Relaxed structures from a DFT study of these cases:
- MoOCl4 adsorbed on hydroxylated monoclinic ZrO2(-111), with 4.5 bridging OH per nm²
- the reaction O-H* + MoOCl4 → O-MoOCl3* + HCl on hydroxylated monoclinic ZrO2(-111), with 4.5 bridging OH per nm²
- the reaction MoOCl4 → MoOCl3* + Cl* on hydroxylated monoclinic ZrO2(-111), with 4.5 bridging OH per nm²

They can include metastable forms and reference structures, such as a clean host or a free molecule. Learned potentials proposed many of the starting structures, and made any amorphous part.

A slab (Cl4H12MoO79Zr36), relaxed in r2SCAN+rVV10 with the first 45 atoms held:
132
Lattice="11.9703 0 0 -4.9808 11.1149 0 0 0 30" pbc="T T F"
H 0.136 2.003 6.001
H 6.455 5.707 6.001
H 0.808 9.414 6
H 7.439 2.71 6.131
H 1.79 6.416 6.131
H -3.862 10.115 6.135
O -0.314 2.757 6.399
O 6.005 6.461 6.4
O 0.357 10.167 6.4
O 7.946 3.331 6.665
O 2.297 7.037 6.664
O -3.355 10.739 6.665
O 10.665 0.424 7.316
O 5.014 4.129 7.315
O -0.636 7.834 7.316
O 4.15 0.677 7.63
O 8.146 0.699 7.563
Zr 9.684 2.355 7.648
O -1.501 4.382 7.631
O 2.496 4.404 7.561
Zr 4.033 6.059 7.648
O -3.154 8.109 7.562
O 4.819 8.087 7.63
Zr -1.617 9.764 7.648
Zr 3.741 2.632 8.046
Zr -1.91 6.337 8.046
Zr 4.411 10.042 8.046
Zr 6.226 0.108 8.101
Zr 0.575 3.813 8.1
Zr 6.894 7.518 8.101
O 1.75 2.014 8.175
O 8.07 5.719 8.178
O 2.42 9.424 8.178
Zr 0.501 0.4 8.405
Zr 6.821 4.106 8.405
Zr 1.17 7.811 8.405
O 5.89 2.14 8.743
O 0.24 5.845 8.743
O 6.559 9.55 8.743
O -0.659 2.231 9.026
O 5.661 5.936 9.027
O 0.01 9.641 9.027
O 8.57 3.07 9.241
O 2.919 6.775 9.241
O -2.731 10.48 9.24
O 3.801 3.021 9.992
O -1.849 6.729 9.975
O 4.466 10.417 9.986
O 6.683 0.183 10.325
O 1.042 3.896 10.314
O 7.341 7.609 10.311
O 0.248 0.325 10.545
O 6.554 4.021 10.543
O 0.918 7.723 10.548
Zr -0.091 5.731 10.832
Zr 6.23 9.448 10.842
Zr 5.55 2.037 10.87
O 4.244 0.463 11.005
O -1.406 4.169 10.992
O 4.915 7.874 11.045
Zr -0.279 2.349 11.167
Zr 8.617 3.56 11.248
Zr 6.041 6.041 11.173
Zr 0.39 9.744 11.176
Zr 2.977 7.254 11.278
Zr -2.678 10.975 11.258
O 9.745 1.728 11.412
O 4.096 5.434 11.442
O -1.558 9.141 11.418
Zr 8.423 0.162 11.575
Zr 2.803 3.845 11.596
Zr -2.88 7.576 11.56
O 1.782 1.891 11.904
O 8.094 5.589 11.852
O 2.464 9.261 11.907
O 7.309 1.995 12.09
O 1.647 5.687 12.095
O -4 9.412 12.095
O -1.14 6.573 12.41
O 5.211 10.313 12.43
O 4.537 2.872 12.476
O -0.211 2.866 13.188
O 6.078 6.511 13.223
O 0.447 10.258 13.191
O 8.993 3.66 13.372
O -2.312 11.066 13.385
O 3.356 7.307 13.512
O 8.085 0.058 13.673
O 2.541 3.821 13.732
O -3.208 7.465 13.656
Zr 1.504 1.79 14.039
Zr 7.868 5.46 14.001
Zr 2.186 9.19 14.038
O 6.547 3.879 14.143
O 0.88 7.605 14.125
O 0.267 0.193 14.247
Zr 7.735 2.092 14.293
Zr 1.99 5.79 14.263
Zr -1.104 6.981 14.343
Zr -3.508 9.512 14.304
Zr 5.247 10.717 14.361
Zr 4.607 3.254 14.497
O 5.804 1.492 14.785
O 9.822 1.544 14.761
Zr -1.368 3.55 14.784
O 0.124 5.21 14.777
Zr 5.128 7.399 14.817
O -1.476 8.938 14.765
O 6.498 8.943 14.765
Zr -0.683 10.963 14.778
O 3.308 1.747 15.093
O -2.334 5.461 15.102
O 3.986 9.205 15.095
O 3.964 5.336 15.349
O 6.836 6.286 15.63
O 0.357 2.576 15.729
O 1.038 9.955 15.739
O 8.58 3.142 15.984
O -2.645 10.552 16.012
O 2.303 6.69 16.215
H 0.892 3.084 16.358
H 1.894 0.169 16.458
H 8.093 3.818 16.468
H 1.517 10.358 16.47
H 6.943 6.241 16.583
H 1.659 7.146 16.781
Cl 5.278 3.65 17.056
O 2.297 4.048 17.109
Mo 3.369 5.32 17.325
Cl 4.928 7.401 17.451
Cl 1.803 6.486 18.795
Cl 4.201 4.927 19.465

A slab (Cl4H12MoO79Zr36), relaxed in r2SCAN+rVV10 with the first 45 atoms held:
132
Lattice="11.9703 0 0 -4.9808 11.1149 0 0 0 30" pbc="T T F"
H 0.136 2.003 6.001
H 6.455 5.707 6.001
H 0.808 9.414 6
H 7.439 2.71 6.131
H 1.79 6.416 6.131
H -3.862 10.115 6.135
O -0.314 2.757 6.399
O 6.005 6.461 6.4
O 0.357 10.167 6.4
O 7.946 3.331 6.665
O 2.297 7.037 6.664
O -3.355 10.739 6.665
O 10.665 0.424 7.316
O 5.014 4.129 7.315
O -0.636 7.834 7.316
O 4.15 0.677 7.63
O 8.146 0.699 7.563
Zr 9.684 2.355 7.648
O -1.501 4.382 7.631
O 2.496 4.404 7.561
Zr 4.033 6.059 7.648
O -3.154 8.109 7.562
O 4.819 8.087 7.63
Zr -1.617 9.764 7.648
Zr 3.741 2.632 8.046
Zr -1.91 6.337 8.046
Zr 4.411 10.042 8.046
Zr 6.226 0.108 8.101
Zr 0.575 3.813 8.1
Zr 6.894 7.518 8.101
O 1.75 2.014 8.175
O 8.07 5.719 8.178
O 2.42 9.424 8.178
Zr 0.501 0.4 8.405
Zr 6.821 4.106 8.405
Zr 1.17 7.811 8.405
O 5.89 2.14 8.743
O 0.24 5.845 8.743
O 6.559 9.55 8.743
O -0.659 2.231 9.026
O 5.661 5.936 9.027
O 0.01 9.641 9.027
O 8.57 3.07 9.241
O 2.919 6.775 9.241
O -2.731 10.48 9.24
O 3.794 3.017 9.997
O -1.848 6.697 9.986
O 4.47 10.468 9.968
O 6.676 0.218 10.317
O 1.051 3.892 10.335
O 7.345 7.585 10.294
O 6.572 4.03 10.534
O 0.248 0.321 10.553
O 0.908 7.724 10.551
Zr 6.214 9.438 10.825
Zr 5.559 2.061 10.86
Zr -0.08 5.725 10.851
O 4.249 0.474 11.03
O -1.391 4.16 11.014
O 4.903 7.876 10.967
Zr -0.25 2.33 11.207
Zr 6.024 6.043 11.159
Zr 2.961 7.276 11.249
Zr 0.373 9.769 11.179
Zr 8.632 3.559 11.257
Zr -2.682 10.969 11.269
O 4.077 5.455 11.415
O -1.557 9.119 11.419
O 9.764 1.73 11.464
Zr -2.881 7.55 11.548
Zr 8.407 0.184 11.557
Zr 2.79 3.847 11.626
O 1.843 1.859 11.921
O 8.089 5.566 11.898
O 2.417 9.332 11.861
O 7.319 2.022 12.132
O 1.656 5.694 12.133
O -4.02 9.361 12.057
O 4.624 2.994 12.446
O -1.118 6.581 12.443
O 5.103 10.212 12.398
O -0.124 2.901 13.191
O 6.124 6.592 13.176
O 0.421 10.268 13.25
O 9.046 3.698 13.413
O 3.324 7.432 13.364
O -2.306 10.941 13.369
O -3.205 7.479 13.647
O 8.098 0.122 13.704
O 0.196 0.186 13.848
O 2.462 3.733 13.759
Zr 7.837 5.514 14.037
Zr 2.212 9.223 14.003
Zr 1.616 1.678 14.098
O 0.904 7.621 14.218
Zr -3.644 9.488 14.22
O 6.642 3.793 14.343
Zr 2.086 5.841 14.301
Zr 5.265 10.7 14.3
Zr 8.013 2.129 14.379
Zr 4.597 3.442 14.415
Zr -1.085 7.012 14.377
O 4.152 5.354 14.626
O 9.955 1.542 14.733
O 3.704 1.662 14.803
Zr -1.203 3.645 14.76
Zr 4.951 7.33 14.75
O 6.469 8.955 14.808
O 0.173 5.265 14.853
Zr -0.769 10.751 14.897
O -1.658 8.913 15.049
O -2.327 5.539 15.086
O 3.989 9.217 15.097
O 1.129 9.976 15.644
O 0.487 2.58 15.716
O 6.63 6.281 15.723
O -3.074 11.045 15.698
O 6.583 1.645 15.978
O 9.03 3.214 16.035
O 3.022 6.882 15.992
H 6.369 5.601 16.36
H 0.397 2.075 16.529
H 8.647 3.941 16.537
H 2.597 7.597 16.479
H 1.433 10.132 16.547
H -2.945 11.065 16.653
Cl 4.751 3.639 17.118
Cl 4.273 0.159 17.472
Mo 6.392 1.866 17.774
O 7.544 2.998 18.169
Cl 2.59 11.067 18.328
Cl 5.309 1.998 19.824

A slab (Cl4H12MoO79Zr36), relaxed in r2SCAN+rVV10 with the first 45 atoms held:
132
Lattice="11.9703 0 0 -4.9808 11.1149 0 0 0 30" pbc="T T F"
H 0.136 2.003 6.001
H 6.455 5.707 6.001
H 0.808 9.414 6
H 7.439 2.71 6.131
H 1.79 6.416 6.131
H -3.862 10.115 6.135
O -0.314 2.757 6.399
O 6.005 6.461 6.4
O 0.357 10.167 6.4
O 7.946 3.331 6.665
O 2.297 7.037 6.664
O -3.355 10.739 6.665
O 10.665 0.424 7.316
O 5.014 4.129 7.315
O -0.636 7.834 7.316
O 4.15 0.677 7.63
O 8.146 0.699 7.563
Zr 9.684 2.355 7.648
O -1.501 4.382 7.631
O 2.496 4.404 7.561
Zr 4.033 6.059 7.648
O -3.154 8.109 7.562
O 4.819 8.087 7.63
Zr -1.617 9.764 7.648
Zr 3.741 2.632 8.046
Zr -1.91 6.337 8.046
Zr 4.411 10.042 8.046
Zr 6.226 0.108 8.101
Zr 0.575 3.813 8.1
Zr 6.894 7.518 8.101
O 1.75 2.014 8.175
O 8.07 5.719 8.178
O 2.42 9.424 8.178
Zr 0.501 0.4 8.405
Zr 6.821 4.106 8.405
Zr 1.17 7.811 8.405
O 5.89 2.14 8.743
O 0.24 5.845 8.743
O 6.559 9.55 8.743
O -0.659 2.231 9.026
O 5.661 5.936 9.027
O 0.01 9.641 9.027
O 8.57 3.07 9.241
O 2.919 6.775 9.241
O -2.731 10.48 9.24
O 3.794 3.004 9.987
O -1.858 6.712 9.991
O 4.475 10.424 9.99
O 6.685 0.191 10.316
O 1.032 3.9 10.311
O 7.353 7.605 10.325
O 0.24 0.311 10.545
O 6.567 4.022 10.542
O 0.907 7.721 10.546
Zr 5.553 2.028 10.835
Zr -0.09 5.738 10.847
Zr 6.227 9.443 10.868
O 4.25 0.463 11.037
O -1.409 4.172 11.015
O 4.914 7.878 11.025
Zr -0.273 2.333 11.148
Zr 6.037 6.046 11.173
Zr 0.389 9.745 11.175
Zr 8.624 3.569 11.261
Zr 2.966 7.258 11.263
Zr -2.682 10.957 11.264
O 9.744 1.739 11.439
O 4.088 5.434 11.404
O -1.563 9.129 11.41
Zr 8.443 0.142 11.576
Zr 2.774 3.867 11.586
Zr -2.88 7.563 11.597
O 1.793 1.866 11.868
O 8.087 5.576 11.899
O 2.448 9.28 11.882
O 7.298 1.992 12.092
O 1.653 5.694 12.11
O -3.999 9.402 12.121
O 4.576 2.935 12.431
O -1.117 6.584 12.45
O 5.215 10.314 12.467
O -0.167 2.884 13.145
O 6.085 6.516 13.203
O 0.43 10.188 13.206
O 8.926 3.683 13.447
O 3.334 7.356 13.397
O -2.327 11.064 13.402
O 8.088 0.033 13.674
O 2.456 3.741 13.681
O -3.223 7.445 13.7
Zr 1.547 1.769 14.024
Zr 2.18 9.172 14.034
Zr 7.822 5.497 14.065
Zr 7.721 2.037 14.222
O 0.243 0.19 14.28
Zr 2.139 5.784 14.338
O 0.934 7.562 14.285
Zr -3.57 9.486 14.345
Zr 4.584 3.246 14.384
Zr -1.066 6.963 14.393
Zr 5.233 10.718 14.444
O 6.617 3.849 14.491
O 5.758 1.437 14.701
O 9.756 1.658 14.725
Zr -1.236 3.602 14.703
O 0.197 5.185 14.797
O 4.189 5.214 14.796
Zr 4.967 7.276 14.791
O -1.484 8.91 14.778
O 6.463 8.912 14.789
Zr -0.694 10.94 14.785
O 3.314 1.757 15.127
O -2.331 5.427 15.126
O 3.967 9.184 15.106
O 0.398 2.551 15.708
O 6.692 6.338 15.767
O 1.054 9.973 15.756
O 3.037 6.851 16.033
O -2.643 10.536 16.03
H 0.06 1.862 16.297
H 6.538 5.663 16.437
H 1.916 0.153 16.492
O 7.763 1.872 16.472
H 2.597 7.593 16.463
H 1.518 10.249 16.553
H 6.941 1.436 16.741
O 9.906 3.138 16.894
Cl 10.346 0.231 17.302
Mo 8.999 2.202 18.001
Cl 7.662 3.893 18.762
Cl 7.526 0.54 18.93
Cl 10.284 2.238 19.861

A slab (Cl4H12MoO79Zr36), relaxed in r2SCAN+rVV10 with the first 45 atoms held:
132
Lattice="11.9703 0 0 -4.9808 11.1149 0 0 0 30" pbc="T T F"
H 0.136 2.003 6.001
H 6.455 5.707 6.001
H 0.808 9.414 6
H 7.439 2.71 6.131
H 1.79 6.416 6.131
H -3.862 10.115 6.135
O -0.314 2.757 6.399
O 6.005 6.461 6.4
O 0.357 10.167 6.4
O 7.946 3.331 6.665
O 2.297 7.037 6.664
O -3.355 10.739 6.665
O 10.665 0.424 7.316
O 5.014 4.129 7.315
O -0.636 7.834 7.316
O 4.15 0.677 7.63
O 8.146 0.699 7.563
Zr 9.684 2.355 7.648
O -1.501 4.382 7.631
O 2.496 4.404 7.561
Zr 4.033 6.059 7.648
O -3.154 8.109 7.562
O 4.819 8.087 7.63
Zr -1.617 9.764 7.648
Zr 3.741 2.632 8.046
Zr -1.91 6.337 8.046
Zr 4.411 10.042 8.046
Zr 6.226 0.108 8.101
Zr 0.575 3.813 8.1
Zr 6.894 7.518 8.101
O 1.75 2.014 8.175
O 8.07 5.719 8.178
O 2.42 9.424 8.178
Zr 0.501 0.4 8.405
Zr 6.821 4.106 8.405
Zr 1.17 7.811 8.405
O 5.89 2.14 8.743
O 0.24 5.845 8.743
O 6.559 9.55 8.743
O -0.659 2.231 9.026
O 5.661 5.936 9.027
O 0.01 9.641 9.027
O 8.57 3.07 9.241
O 2.919 6.775 9.241
O -2.731 10.48 9.24
O 3.801 3.023 9.995
O -1.846 6.731 9.973
O 4.465 10.419 9.987
O 6.682 0.184 10.327
O 1.044 3.898 10.316
O 7.341 7.61 10.307
O 0.247 0.325 10.545
O 6.555 4.02 10.542
O 0.919 7.724 10.549
Zr -0.087 5.731 10.835
Zr 6.228 9.448 10.842
Zr 5.546 2.04 10.875
O 4.244 0.464 11.007
O -1.406 4.17 10.988
O 4.914 7.874 11.04
Zr -0.278 2.349 11.166
Zr 8.62 3.556 11.246
Zr 6.044 6.039 11.157
Zr 0.391 9.745 11.179
Zr 2.973 7.254 11.282
Zr -2.679 10.978 11.258
O 9.745 1.725 11.414
O 4.1 5.437 11.444
O -1.556 9.143 11.42
Zr 8.42 0.16 11.579
Zr 2.803 3.851 11.603
Zr -2.878 7.578 11.556
O 8.1 5.588 11.844
O 1.783 1.892 11.902
O 2.459 9.262 11.911
O 7.306 1.993 12.095
O 1.649 5.689 12.104
O -4 9.413 12.091
O -1.138 6.574 12.409
O 5.202 10.302 12.435
O 4.538 2.88 12.487
O -0.212 2.872 13.179
O 6.097 6.523 13.2
O 0.449 10.263 13.199
O 8.991 3.662 13.369
O -2.307 11.068 13.384
O 3.355 7.317 13.506
O 8.082 0.053 13.682
O 2.532 3.821 13.735
O -3.203 7.469 13.65
Zr 1.503 1.793 14.036
Zr 7.878 5.46 13.989
Zr 2.189 9.187 14.048
O 6.544 3.893 14.146
O 0.883 7.602 14.138
O 0.264 0.194 14.223
Zr 7.728 2.095 14.297
Zr 1.992 5.785 14.299
Zr -1.102 6.983 14.341
Zr -3.504 9.518 14.298
Zr 5.246 10.722 14.363
Zr 4.596 3.272 14.513
O 5.805 1.51 14.817
O 9.815 1.546 14.756
Zr -1.368 3.551 14.777
O 0.118 5.208 14.772
Zr 5.142 7.402 14.764
O -1.475 8.942 14.772
O 6.504 8.954 14.768
Zr -0.682 10.969 14.784
O 3.31 1.752 15.091
O -2.336 5.466 15.102
O 3.995 9.195 15.117
O 3.975 5.351 15.303
O 6.859 6.324 15.619
O 0.332 2.552 15.705
O 1.039 9.959 15.745
O 8.575 3.142 15.983
O -2.652 10.563 16.009
O 2.308 6.718 16.234
H 0.853 3.07 16.347
H 1.892 0.184 16.455
H 8.078 3.811 16.467
H 1.517 10.359 16.478
H 7.044 6.292 16.559
H 1.694 7.196 16.812
O 4.854 7.109 16.969
Cl 5.325 3.785 17.07
Mo 3.791 5.8 17.352
Cl 2.144 4.041 17.599
Cl 2.416 7.115 18.85
Cl 4.745 5.415 19.439

A slab (Cl4H12MoO79Zr36), relaxed in r2SCAN+rVV10 with the first 45 atoms held:
132
Lattice="11.9703 0 0 -4.9808 11.1149 0 0 0 30" pbc="T T F"
H 0.136 2.003 6.001
H 6.455 5.707 6.001
H 0.808 9.414 6
H 7.439 2.71 6.131
H 1.79 6.416 6.131
H -3.862 10.115 6.135
O -0.314 2.757 6.399
O 6.005 6.461 6.4
O 0.357 10.167 6.4
O 7.946 3.331 6.665
O 2.297 7.037 6.664
O -3.355 10.739 6.665
O 10.665 0.424 7.316
O 5.014 4.129 7.315
O -0.636 7.834 7.316
O 4.15 0.677 7.63
O 8.146 0.699 7.563
Zr 9.684 2.355 7.648
O -1.501 4.382 7.631
O 2.496 4.404 7.561
Zr 4.033 6.059 7.648
O -3.154 8.109 7.562
O 4.819 8.087 7.63
Zr -1.617 9.764 7.648
Zr 3.741 2.632 8.046
Zr -1.91 6.337 8.046
Zr 4.411 10.042 8.046
Zr 6.226 0.108 8.101
Zr 0.575 3.813 8.1
Zr 6.894 7.518 8.101
O 1.75 2.014 8.175
O 8.07 5.719 8.178
O 2.42 9.424 8.178
Zr 0.501 0.4 8.405
Zr 6.821 4.106 8.405
Zr 1.17 7.811 8.405
O 5.89 2.14 8.743
O 0.24 5.845 8.743
O 6.559 9.55 8.743
O -0.659 2.231 9.026
O 5.661 5.936 9.027
O 0.01 9.641 9.027
O 8.57 3.07 9.241
O 2.919 6.775 9.241
O -2.731 10.48 9.24
O 3.79 2.999 9.994
O -1.848 6.716 9.99
O 4.459 10.408 9.988
O 6.68 0.199 10.311
O 1.033 3.895 10.329
O 7.354 7.601 10.317
O 0.249 0.314 10.543
O 6.559 4.014 10.542
O 0.91 7.722 10.543
Zr 5.559 2.032 10.847
Zr 6.227 9.437 10.843
Zr -0.097 5.739 10.87
O 4.239 0.469 11.036
O -1.401 4.169 11.039
O 4.92 7.876 11.054
Zr 0.399 9.743 11.14
Zr -0.278 2.336 11.172
Zr 6.038 6.037 11.168
Zr 8.618 3.547 11.255
Zr 2.965 7.251 11.258
Zr -2.684 10.965 11.274
O 9.734 1.733 11.392
O 4.078 5.427 11.397
O -1.552 9.148 11.433
Zr 8.425 0.165 11.589
Zr 2.77 3.857 11.602
Zr -2.857 7.561 11.582
O 1.775 1.86 11.909
O 8.105 5.569 11.875
O 2.456 9.277 11.874
O 7.3 1.996 12.121
O 1.649 5.695 12.123
O -4.001 9.397 12.11
O 4.563 2.915 12.45
O 5.249 10.379 12.422
O -1.101 6.612 12.467
O 0.499 10.296 13.139
O -0.235 2.772 13.205
O 6.073 6.423 13.193
O 8.961 3.648 13.401
O 3.31 7.358 13.397
O -2.407 11.068 13.469
O 8.099 0.031 13.683
O 2.423 3.734 13.7
O -3.209 7.427 13.667
Zr 7.836 5.462 14.006
Zr 2.197 9.184 14.031
Zr 1.497 1.769 14.075
Zr 2.069 5.772 14.345
O 0.91 7.594 14.284
Zr -3.596 9.41 14.31
Zr 7.801 2.076 14.352
Zr 4.594 3.255 14.394
Zr 5.249 10.638 14.38
O 6.61 3.876 14.453
Zr -1.095 7.009 14.454
O 6.374 8.801 14.535
O 0.306 0.102 14.615
Zr 4.922 7.247 14.747
O -1.51 9.062 14.73
Zr -0.58 11.002 14.678
O 5.851 1.473 14.77
O 9.845 1.499 14.763
Zr -1.347 3.563 14.792
O 0.142 5.189 14.779
O 4.166 5.201 14.799
O 3.332 1.734 15.097
O -2.36 5.462 15.102
O 3.962 9.177 15.139
O 1.03 9.978 15.718
O 0.364 2.622 15.776
O 6.714 6.409 15.782
O 3.002 6.833 16.027
O 8.776 3.115 16.065
H 7.722 7.735 16.259
O -3.598 8.483 16.328
H 0.688 9.289 16.305
H 0.164 1.905 16.389
H 8.379 3.884 16.486
H 6.559 5.764 16.481
H 2.581 7.57 16.482
Cl -0.773 7.534 17.222
Cl -1.965 10.714 17.208
Mo -2.757 8.643 18.205
Cl 8.421 6.552 18.666
Cl 7.319 9.687 18.932
O -1.801 8.953 19.54

A slab (Cl4H12MoO79Zr36), relaxed in r2SCAN+rVV10 with the first 45 atoms held:
132
Lattice="11.9703 0 0 -4.9808 11.1149 0 0 0 30" pbc="T T F"
H 0.136 2.003 6.001
H 6.455 5.707 6.001
H 0.808 9.414 6
H 7.439 2.71 6.131
H 1.79 6.416 6.131
H -3.862 10.115 6.135
O -0.314 2.757 6.399
O 6.005 6.461 6.4
O 0.357 10.167 6.4
O 7.946 3.331 6.665
O 2.297 7.037 6.664
O -3.355 10.739 6.665
O 10.665 0.424 7.316
O 5.014 4.129 7.315
O -0.636 7.834 7.316
O 4.15 0.677 7.63
O 8.146 0.699 7.563
Zr 9.684 2.355 7.648
O -1.501 4.382 7.631
O 2.496 4.404 7.561
Zr 4.033 6.059 7.648
O -3.154 8.109 7.562
O 4.819 8.087 7.63
Zr -1.617 9.764 7.648
Zr 3.741 2.632 8.046
Zr -1.91 6.337 8.046
Zr 4.411 10.042 8.046
Zr 6.226 0.108 8.101
Zr 0.575 3.813 8.1
Zr 6.894 7.518 8.101
O 1.75 2.014 8.175
O 8.07 5.719 8.178
O 2.42 9.424 8.178
Zr 0.501 0.4 8.405
Zr 6.821 4.106 8.405
Zr 1.17 7.811 8.405
O 5.89 2.14 8.743
O 0.24 5.845 8.743
O 6.559 9.55 8.743
O -0.659 2.231 9.026
O 5.661 5.936 9.027
O 0.01 9.641 9.027
O 8.57 3.07 9.241
O 2.919 6.775 9.241
O -2.731 10.48 9.24
O 3.797 3.026 9.993
O -1.846 6.756 9.964
O 4.467 10.424 9.989
O 6.684 0.18 10.329
O 1.04 3.895 10.309
O 7.341 7.611 10.301
O 0.26 0.339 10.547
O 6.553 4.017 10.537
O 0.914 7.723 10.551
Zr -0.086 5.732 10.837
Zr 6.226 9.452 10.837
Zr 5.554 2.028 10.851
O 4.248 0.459 11.003
O -1.409 4.161 10.963
O 4.915 7.88 11.043
Zr 6.035 6.045 11.145
Zr -0.283 2.355 11.167
Zr 8.623 3.548 11.234
Zr 0.404 9.731 11.203
Zr 2.956 7.262 11.303
Zr -2.672 10.987 11.258
O 9.747 1.726 11.431
O 4.111 5.437 11.438
Zr -2.888 7.582 11.541
O -1.553 9.139 11.45
Zr 8.409 0.144 11.599
Zr 2.789 3.882 11.602
O 8.088 5.579 11.841
O 1.786 1.92 11.926
O 2.476 9.267 11.93
O 7.307 1.999 12.094
O 1.644 5.67 12.089
O -3.998 9.425 12.092
O -1.238 6.492 12.383
O 5.235 10.327 12.432
O 4.532 2.87 12.456
O -0.2 2.911 13.196
O 6.152 6.568 13.197
O 0.469 10.301 13.198
O 8.993 3.679 13.366
O -2.302 11.094 13.38
O 3.396 7.272 13.467
O 8.09 0.071 13.694
O -3.216 7.48 13.668
O 0.811 7.595 13.748
O 2.605 3.928 13.772
Zr 1.503 1.837 14.046
Zr 7.883 5.454 13.955
Zr 2.136 9.145 14.136
O 6.564 3.906 14.167
O 0.297 0.229 14.266
Zr 7.747 2.09 14.293
Zr -1.113 7.01 14.286
Zr -3.475 9.538 14.293
Zr 5.276 10.761 14.348
Zr 4.612 3.25 14.414
Zr 1.953 5.886 14.386
O 5.797 1.508 14.711
O 9.844 1.577 14.737
Zr 5.124 7.476 14.696
Zr -1.381 3.583 14.791
O 0.088 5.279 14.78
O -1.456 8.95 14.768
O 6.569 8.947 14.808
Zr -0.674 11.004 14.76
O 4.053 9.241 15.003
O 3.306 1.79 15.092
O -2.377 5.495 15.107
O 4.394 5.449 15.281
O 0.363 2.64 15.742
O 6.654 6.127 15.812
O 2.083 7.524 15.779
O 0.998 10.052 15.761
O 8.617 3.152 15.98
O -2.615 10.571 16.014
H 0.907 3.183 16.333
H 1.918 0.19 16.449
H 0.897 9.372 16.436
H 8.187 3.833 16.515
H 7.25 6.512 16.472
H 2.669 7.536 16.548
O 5.268 3.469 16.689
Cl 2.42 4.758 16.936
Mo 5.051 5.107 17.079
Cl 4.743 7.595 17.409
Cl 7.125 5.16 18.296
Cl 4.292 4.918 19.247

A slab (H12O78Zr36), relaxed in r2SCAN+rVV10 with the first 45 atoms held:
126
Lattice="11.9703 0 0 -4.9808 11.1149 0 0 0 30" pbc="T T F"
H 0.136 2.003 6.001
H 6.455 5.707 6.001
H 0.808 9.414 6
H 7.439 2.711 6.131
H 1.79 6.416 6.131
H -3.862 10.115 6.135
O -0.314 2.757 6.399
O 6.005 6.461 6.4
O 0.357 10.167 6.4
O 7.946 3.331 6.665
O 2.297 7.037 6.664
O -3.355 10.739 6.665
O 10.665 0.424 7.316
O 5.014 4.129 7.315
O -0.636 7.834 7.316
O 4.149 0.677 7.63
O 8.146 0.699 7.563
Zr 9.684 2.355 7.648
O -1.501 4.382 7.631
O 2.496 4.404 7.561
Zr 4.033 6.059 7.648
O -3.155 8.109 7.562
O 4.819 8.087 7.63
Zr -1.617 9.764 7.648
Zr 3.741 2.632 8.046
Zr -1.91 6.337 8.046
Zr 4.411 10.042 8.046
Zr 6.226 0.108 8.101
Zr 0.575 3.813 8.1
Zr 6.894 7.518 8.101
O 1.751 2.014 8.175
O 8.07 5.719 8.178
O 2.42 9.424 8.178
Zr 0.501 0.4 8.405
Zr 6.821 4.106 8.405
Zr 1.17 7.811 8.405
O 5.89 2.14 8.743
O 0.24 5.845 8.743
O 6.559 9.55 8.743
O -0.659 2.231 9.026
O 5.661 5.936 9.027
O 0.01 9.641 9.027
O 8.57 3.07 9.241
O 2.919 6.775 9.241
O -2.731 10.48 9.241
O 3.794 3.007 9.989
O -1.857 6.712 9.989
O 4.463 10.417 9.989
O 6.685 0.195 10.319
O 1.035 3.9 10.318
O 7.355 7.605 10.319
O 0.243 0.314 10.545
O 6.562 4.018 10.545
O 0.912 7.723 10.545
Zr 5.563 2.029 10.844
Zr -0.088 5.734 10.844
Zr 6.232 9.439 10.844
O 4.246 0.465 11.026
O -1.404 4.17 11.026
O 4.916 7.875 11.026
Zr -0.282 2.338 11.168
Zr 6.038 6.043 11.168
Zr 0.387 9.748 11.169
Zr 8.617 3.553 11.265
Zr 2.967 7.258 11.266
Zr -2.683 10.963 11.265
O 9.738 1.727 11.413
O 4.088 5.432 11.413
O -1.563 9.137 11.413
Zr 8.423 0.161 11.589
Zr 2.773 3.866 11.589
Zr -2.878 7.57 11.588
O 1.777 1.869 11.891
O 8.097 5.573 11.891
O 2.447 9.278 11.891
O 7.3 1.996 12.122
O 1.649 5.7 12.122
O -4.001 9.405 12.122
O 4.553 2.903 12.433
O -1.097 6.608 12.433
O 5.223 10.313 12.433
O -0.225 2.813 13.189
O 6.095 6.518 13.189
O 0.444 10.222 13.19
O 8.97 3.651 13.409
O 3.319 7.356 13.409
O -2.331 11.061 13.408
O 8.091 0.037 13.686
O 2.441 3.742 13.686
O -3.21 7.447 13.686
Zr 1.518 1.784 14.034
Zr 7.838 5.489 14.034
Zr 2.188 9.194 14.034
O 0.283 0.162 14.388
Zr 7.777 2.069 14.355
Zr 4.597 3.238 14.374
O 6.603 3.867 14.388
Zr 2.127 5.774 14.355
Zr -1.053 6.943 14.374
O 0.952 7.572 14.389
Zr -3.524 9.479 14.354
Zr 5.267 10.648 14.375
O 5.828 1.457 14.794
O 9.843 1.49 14.792
Zr -1.343 3.553 14.779
O 0.178 5.161 14.794
O 4.192 5.195 14.792
Zr 4.977 7.258 14.78
O -1.459 8.9 14.792
O 6.498 8.866 14.794
Zr -0.674 10.963 14.78
O 3.319 1.761 15.116
O -2.331 5.465 15.116
O 3.989 9.17 15.116
O 0.345 2.567 15.775
O 6.665 6.272 15.775
O 1.014 9.977 15.776
O 8.737 3.121 16.059
O 3.087 6.826 16.059
O -2.562 10.532 16.059
H 0.019 1.798 16.256
H 6.34 5.504 16.257
H 0.689 9.209 16.258
H 2.02 0.19 16.471
H 8.337 3.894 16.47
H 2.688 7.6 16.47
